Computed properties of CsNaI2 (P-3m1)

This crystal was built from CsTlBr2 (P-3m1; itself a randomly generated crystal) by replacing Br by I, then replacing Tl by In, then replacing In by Na.

How was it computed?
Structure relaxed by PBE in the program VASP. Also run on that structure: G0W0@PBE (ABINIT). Relaxed separately: the machine-learned potential MACE-MPA-0.

Computing times, on virtual CPUs of a shared server
Method | k-points | One run
PBE (VASP) | 6×6×3 | not given
r2SCAN (GPAW) | 6×6×3 | 2.5 min on 2 CPUs
HSE06@PBE (GPAW) | 4×4×2 | 43 s on 2 CPUs
G0W0@PBE (ABINIT) | 3×3×2 | not given
MACE-MPA-0 | n/a | under 1 s on 1 CPU
One run is the wall time to compute the 4-atom cell from scratch, at fixed geometry with those k-points, plus any analysis of its bands, orbitals and charges, which differs between methods.

The G0W0@PBE gap is rough, as its k-mesh is coarse. Spin-orbit coupling is left out of the properties listed below, though the crystal holds I. The formation energy's elemental references include the I2 molecule.

Where are the atoms?
The crystal is trigonal (P-3m1). Its primitive cell in extended XYZ format, in Å:
4
Lattice="2.4627 -4.2655 0 2.4627 4.2655 0 0 0 8.7896" pbc="T T T"
I 2.463 1.422 2.598
I 2.463 -1.422 6.191
Cs 0 0 0
Na 0 0 4.395

Cs has 6 I at 3.85 Å; Na has 6 I at 3.36 Å.

What is known of its stability?
At 0 K, PBE finds no imaginary vibration at the zone centre.

What does the calculation predict?
Band gap (eV): PBE gives 3.54, G0W0@PBE gives 5.38
Formation energy (eV/atom): PBE gives −1.467, MACE-MPA-0 gives −1.498
Volume per atom (Å³): PBE gives 46.17, MACE-MPA-0 gives 46.23
Mean static permittivity: PBE gives 7.5
Bulk modulus (GPa): PBE gives 11, MACE-MPA-0 gives 11
Harmonic-mean electron mass (m_e): PBE gives 0.320

In PBE the gap is direct; the valence edge is mainly I p; the conduction edge is mainly I s, Na s and Cs s.